ZrTi2Si3 (I4/mmm)

ZrTi2Si3 was built from ZrNi2Si3 (I4/mmm; itself a constructed crystal) by replacing Ni by Pd, then replacing Pd by Ti.

Structure relaxed by r2SCAN in the program VASP. Relaxed separately: PBEsol (VASP) and the machine-learned potential SevenNet-l3i5.

Computing times, on virtual CPUs of a shared AMD EPYC server
Method | k-points | One run
r2SCAN (VASP) | 8×8×8 | 4.5 min on 12 CPUs
PBEsol (VASP) | 8×8×8 | 3.1 min on 4 CPUs
SevenNet-l3i5 | n/a | under 1 s on 1 CPU
One run is the wall time to compute the 12-atom cell from scratch, at fixed geometry with those k-points, plus any analysis of its bands, orbitals and charges, which differs between methods.

The cell's proportions changed by 27% as it relaxed. The density of states is a broadened average over interpolated bands, and can be 20% or more from the value at the Fermi level itself.

The crystal is tetragonal (I4/mmm). Its primitive cell in extended XYZ format, in Å:
12
Lattice="0 -3.7443 0 -3.7443 0 0 1.8721 -1.8721 -14.6858" pbc="T T T"
Si -1.872 -1.872 -5.482
Si 0 -3.744 -9.204
Si -1.872 -3.744 -13.499
Si 0 -1.872 -1.186
Si 0 -1.872 -13.499
Si -1.872 -3.744 -1.186
Ti -1.872 -3.744 -7.343
Ti 0 -1.872 -7.343
Ti -1.872 -1.872 -2.867
Ti 0 -3.744 -11.819
Zr -1.872 -1.872 -10.026
Zr 0 -3.744 -4.66

Method | Formation energy (eV/atom) | Volume per atom (Å³) | Bulk modulus (GPa) | Density of states within 0.4 eV of E_F (states/eV per atom)
r2SCAN | −0.389 | 17.16 | n/a | 0.63
PBEsol | −0.449 | 16.72 | n/a | 0.69
SevenNet-l3i5 | −0.364 | 17.49 | 117 | n/a

It has no band gap in r2SCAN, and the states at the Fermi level are mainly Ti d.

At 0 K, SevenNet-l3i5 finds it unstable, with imaginary vibration in a supercell of 48 atoms (down to 29i cm⁻¹).